Relaxed surfaces of Ba2Ti3O8 (P4bm)

Miller indices refer to the conventional cell with roughly a = 9.1 Å, c = 5.3 Å. A slab's termination, or an adsorbate's site, needn't be the most stable one. Unless it was free, the lattice is the bulk crystal's, which may come from another functional.

A (201) slab (12 Ba, 48 O and 18 Ti atoms), relaxed in r2SCAN with the first 30 atoms held:
78
Lattice="8.9614 0 0 0 13.9853 0 0 0 25.7667" pbc="T T F"
O 3.662 3.751 10.987
O 0.819 10.744 10.987
O 3.317 6.723 11.34
O 1.164 13.716 11.34
O 6.164 3.197 11.65
O 7.278 10.19 11.65
Ti 7.754 4.019 11.831
Ti 5.688 11.012 11.831
Ba 7.432 0.324 12.312
O 0 2.673 12.28
Ba 6.011 7.316 12.312
O 4.481 9.666 12.28
Ti 4.481 3.125 12.657
Ti 0 10.118 12.657
O 2.797 2.147 12.908
O 1.684 9.14 12.908
O 7.798 5.344 12.993
O 5.644 12.336 12.993
Ba 1.53 6.406 13.403
Ba 2.951 13.398 13.403
O 5.3 1.593 13.572
O 8.142 8.586 13.572
Ti 1.207 2.472 13.685
O 4.481 4.425 13.742
Ti 3.273 9.465 13.685
O 0 11.418 13.742
O 0.819 0.88 14.427
O 3.662 7.873 14.427
O 1.164 3.852 14.78
O 3.317 10.845 14.78
O 7.827 6.248 7.822
O 5.615 13.24 7.822
O 7.872 1.32 8.543
O 5.57 8.313 8.543
Ti 6.228 6.71 8.709
Ti 7.214 13.703 8.709
O 4.884 5.439 9.05
O 8.558 12.432 9.05
Ba 5.674 2.713 9.168
Ba 7.768 9.706 9.168
O 1.768 5.243 9.311
Ti 0.011 6.216 9.27
O 2.712 12.235 9.311
Ti 4.469 13.208 9.27
O 3.754 0.848 9.405
O 0.727 7.841 9.405
Ba 1.539 2.216 10.085
Ba 2.942 9.209 10.085
O 8.345 4.513 10.203
Ti 3.36 5.381 10.171
O 7.294 6.963 10.164
O 5.097 11.506 10.203
Ti 1.121 12.374 10.171
O 6.148 13.956 10.164
Ti 5.731 1.303 15.35
Ti 7.711 8.295 15.35
O 7.349 0.472 15.359
O 6.093 7.465 15.359
O 2.63 5.983 15.708
O 1.851 12.976 15.708
Ba 7.09 4.869 15.752
Ba 6.352 11.861 15.752
O 4.459 0.105 16.012
O 0.022 7.098 16.012
Ti 0.269 0.055 16.138
Ti 4.212 7.047 16.138
O 5.681 2.779 16.256
O 7.761 9.772 16.256
Ba 3.098 3.703 16.711
Ba 1.382 10.695 16.711
O 4.92 5.636 16.892
O 8.522 12.629 16.892
Ti 1.577 6.677 17.024
Ti 2.904 13.67 17.024
O 1.466 0.901 17.305
O 3.015 7.893 17.305
O 1.418 5.313 18.019
O 3.063 12.306 18.019

A (100) slab (8 Ba, 32 O and 12 Ti atoms), relaxed in r2SCAN with the first 30 atoms held:
52
Lattice="5.3684 0 0 0 8.9614 0 0 0 34.8361" pbc="T T F"
Ba 0.07 2.951 12.227
O 1.852 0.819 12.381
O 1.852 5.3 13.494
Ba 0.07 7.432 13.648
Ti 2.599 1.207 13.97
O 4.36 1.164 14.014
O 1.852 2.797 14.358
O 1.854 0 15.178
Ti 2.442 4.481 15.178
O 4.135 4.481 15.178
O 1.852 6.164 15.997
O 4.36 7.798 16.341
Ti 2.599 7.754 16.385
Ba 0.07 1.53 16.708
O 1.852 3.662 16.861
O 1.852 8.142 17.975
Ba 0.07 6.011 18.129
Ti 2.599 3.273 18.451
O 4.36 3.317 18.495
O 1.852 1.684 18.839
Ti 2.442 0 19.658
O 4.135 0 19.658
O 1.854 4.481 19.658
O 1.852 7.278 20.478
O 4.36 5.644 20.822
Ti 2.599 5.688 20.866
Ba 0.07 2.951 21.188
O 1.852 0.819 21.342
O 1.852 5.3 22.455
Ba 0.07 7.432 22.609
O 2.284 4.09 8.208
Ba 0.365 5.43 9.178
Ti 2.884 3.026 9.452
O 2.475 1.169 9.602
O 4.606 3.311 9.733
O 2.1 4.02 10.921
Ti 2.664 8.873 10.925
O 1.986 7.032 10.963
O 4.282 8.705 11.397
Ti 2.66 5.521 11.859
O 4.404 5.529 11.915
O 4.404 1.048 22.921
Ti 2.66 1.04 22.977
O 4.282 4.224 23.439
O 1.986 2.552 23.873
Ti 2.664 4.392 23.911
O 2.1 8.501 23.915
O 4.606 7.792 25.103
O 2.475 5.65 25.234
Ti 2.884 7.507 25.384
Ba 0.365 0.949 25.658
O 2.284 8.571 26.628

A (201) slab (12 Ba, 48 O and 18 Ti atoms), relaxed in r2SCAN with the first 32 atoms held:
78
Lattice="8.9614 0 0 0 13.9853 0 0 0 27.3278" pbc="T T F"
O 4.481 0.303 11.51
Ti 3.273 5.343 11.453
O 0 7.296 11.51
Ti 1.207 12.336 11.453
O 3.662 3.751 12.195
O 0.819 10.744 12.195
O 3.317 6.723 12.548
O 1.164 13.716 12.548
O 6.164 3.197 12.858
O 7.278 10.19 12.858
Ti 7.754 4.019 13.039
Ti 5.688 11.012 13.039
Ba 7.432 0.324 13.52
O 0 2.673 13.488
Ba 6.011 7.316 13.52
O 4.481 9.666 13.488
Ti 4.481 3.125 13.865
Ti 0 10.118 13.865
O 2.797 2.147 14.116
O 1.684 9.14 14.116
O 7.798 5.344 14.201
O 5.644 12.336 14.201
Ba 1.53 6.406 14.611
Ba 2.951 13.398 14.611
O 5.3 1.593 14.78
O 8.142 8.586 14.78
Ti 1.207 2.472 14.893
Ti 3.273 9.465 14.893
O 4.481 4.425 14.95
O 0 11.418 14.95
O 0.819 0.88 15.635
O 3.662 7.873 15.635
O 8.874 0.908 8.869
O 4.568 7.9 8.869
O 7.564 6.594 9.26
O 5.878 13.586 9.26
Ti 5.703 6.938 9.723
Ti 7.739 13.931 9.723
O 1.691 5.247 10.443
O 4.788 5.409 10.357
O 2.789 12.239 10.443
O 8.654 12.402 10.357
Ba 5.601 2.671 10.483
Ti 8.862 5.965 10.461
Ba 7.841 9.664 10.483
Ti 4.58 12.957 10.461
Ba 1.071 2.108 11.03
Ba 3.41 9.101 11.03
O 7.573 1.074 11.131
O 5.869 8.067 11.131
O 8.096 4.442 11.271
O 5.346 11.435 11.271
O 1.205 3.913 15.897
O 3.275 10.906 15.897
Ti 5.522 1.269 16.587
Ti 7.921 8.262 16.587
O 7.101 0.239 16.826
O 6.341 7.232 16.826
O 4.029 0.173 16.919
O 0.452 7.166 16.919
Ti 8.907 0.584 17.286
Ti 4.535 7.577 17.286
O 5.556 2.758 17.448
Ba 7.861 4.452 17.409
O 7.886 9.751 17.448
Ba 5.581 11.445 17.409
O 0.088 2.136 17.986
O 3.359 6.349 18.017
O 4.392 9.129 17.986
O 1.122 13.342 18.017
Ba 2.764 3.468 18.302
Ba 1.717 10.461 18.302
Ti 1.533 6.774 18.464
Ti 2.947 13.767 18.464
O 0.837 5.206 18.952
O 3.643 12.199 18.952
O 3.068 1.201 19.424
O 1.413 8.193 19.424

A (101) slab (12 Ba, 48 O and 18 Ti atoms), relaxed in r2SCAN with the first 29 atoms held:
78
Lattice="8.9614 0 0 0 10.4464 0 0 0 29.6419" pbc="T T F"
O 3.317 4.001 12.531
O 2.797 9.611 12.505
Ti 4.481 0.17 12.59
O 5.3 8.869 12.95
Ti 1.207 9.661 13.345
O 0.819 7.914 13.522
O 7.798 2.154 13.638
Ba 6.011 4.241 13.644
O 4.481 1.04 14.043
O 7.278 7.172 13.966
Ba 1.53 3.022 14.374
O 4.481 6.47 14.388
Ti 5.688 7.889 14.407
O 1.164 0.158 14.834
O 1.684 5.767 14.808
Ti 0 6.773 14.893
O 8.142 5.025 15.252
Ti 3.273 5.818 15.648
O 3.662 4.07 15.824
Ba 7.432 0.397 15.947
O 5.644 8.757 15.94
O 6.164 3.329 16.269
O 0 7.643 16.345
O 0 2.627 16.691
Ti 7.754 4.045 16.71
Ba 2.951 9.625 16.677
O 2.797 1.923 17.111
O 3.317 6.76 17.137
Ti 4.481 2.929 17.196
O 2.437 7.638 7.51
Ti 3.89 8.133 8.527
O 4.245 9.864 8.602
O 5.213 6.86 8.71
Ti 1.271 7.297 8.943
Ba 5.745 1.514 9.308
O 0.108 8.548 9.326
O 7.222 4.667 9.445
O 4.421 3.839 9.703
Ti 5.578 5.337 9.733
O 0.838 5.715 9.687
Ba 1.743 0.138 9.962
O 2.728 7.92 9.978
O 1.506 3.073 10.411
Ti 8.813 4.206 10.463
O 7.962 2.343 10.623
Ti 3.206 3.183 10.984
O 3.738 1.424 11.141
O 5.532 5.938 11.371
Ba 7.537 7.742 11.465
O 6.181 0.525 11.644
O 8.571 4.861 12.009
O 0.055 10.349 12.032
Ti 7.762 1.307 12.097
Ba 2.911 6.676 12.288
O 5.291 1.175 17.512
Ti 1.198 1.928 17.947
O 0.794 0.187 18.057
O 7.768 4.848 18.273
O 4.505 3.936 18.563
Ba 5.671 6.699 18.748
O 7.26 10.063 18.731
Ti 5.602 0.271 19.065
Ba 1.672 5.71 19.116
O 4.322 9.356 19.06
O 1.548 8.46 19.394
O 1.187 2.836 19.466
Ti 8.938 9.558 19.578
O 7.987 7.897 20.288
Ti 3.146 8.541 20.317
O 5.425 1.408 20.397
Ba 7.466 3.26 20.373
O 3.644 6.845 20.367
O 0.26 0.236 20.823
O 6.516 5.591 21.079
Ba 2.755 1.426 21.22
O 0.229 5.391 21.308
Ti 7.906 6.544 21.456
O 3.122 9.564 21.746

A (001) slab (8 Ba, 32 O and 12 Ti atoms), relaxed in r2SCAN with the first 20 atoms held:
52
Lattice="8.9614 0 0 0 8.9614 0 0 0 26.5369" pbc="T T F"
O 0 0 11.965
O 4.481 4.481 11.965
O 5.644 1.164 12.19
O 1.164 3.317 12.19
O 7.798 5.644 12.19
O 3.317 7.798 12.19
Ba 2.951 1.53 13.268
Ba 7.432 2.951 13.268
Ba 1.53 6.011 13.268
Ba 6.011 7.432 13.268
O 4.481 0 15.052
O 7.278 0.819 15.051
O 0.819 1.684 15.051
O 5.3 2.797 15.051
O 2.797 3.662 15.051
O 0 4.481 15.052
O 6.164 5.3 15.051
O 3.662 6.164 15.051
O 8.142 7.278 15.051
O 1.684 8.142 15.051
Ba 7.568 2.932 8.412
Ba 5.875 7.413 8.412
O 7.068 0.68 9.514
O 6.374 5.16 9.514
O 4.328 0.035 9.688
O 0.519 1.777 9.683
O 5.483 2.839 9.75
O 0.152 4.516 9.688
O 3.961 6.257 9.683
O 7.959 7.32 9.75
O 2.947 3.581 9.799
O 1.534 8.061 9.799
Ti 4.523 4.478 10.291
Ti 8.919 8.959 10.291
Ti 1.308 3.259 10.445
Ti 3.173 7.739 10.445
Ti 5.567 1.19 10.451
Ti 7.875 5.671 10.451
Ti 0 0.01 15.667
Ti 4.481 4.49 15.667
Ti 1.206 3.264 15.795
Ti 3.274 7.744 15.795
Ti 5.657 1.23 15.872
Ti 7.785 5.711 15.872
O 0.292 0.096 17.328
O 4.189 4.577 17.328
O 5.159 1.251 17.528
O 1.429 3.243 17.549
O 8.283 5.732 17.528
O 3.051 7.724 17.549
Ba 2.749 1.193 18.28
Ba 1.732 5.673 18.28
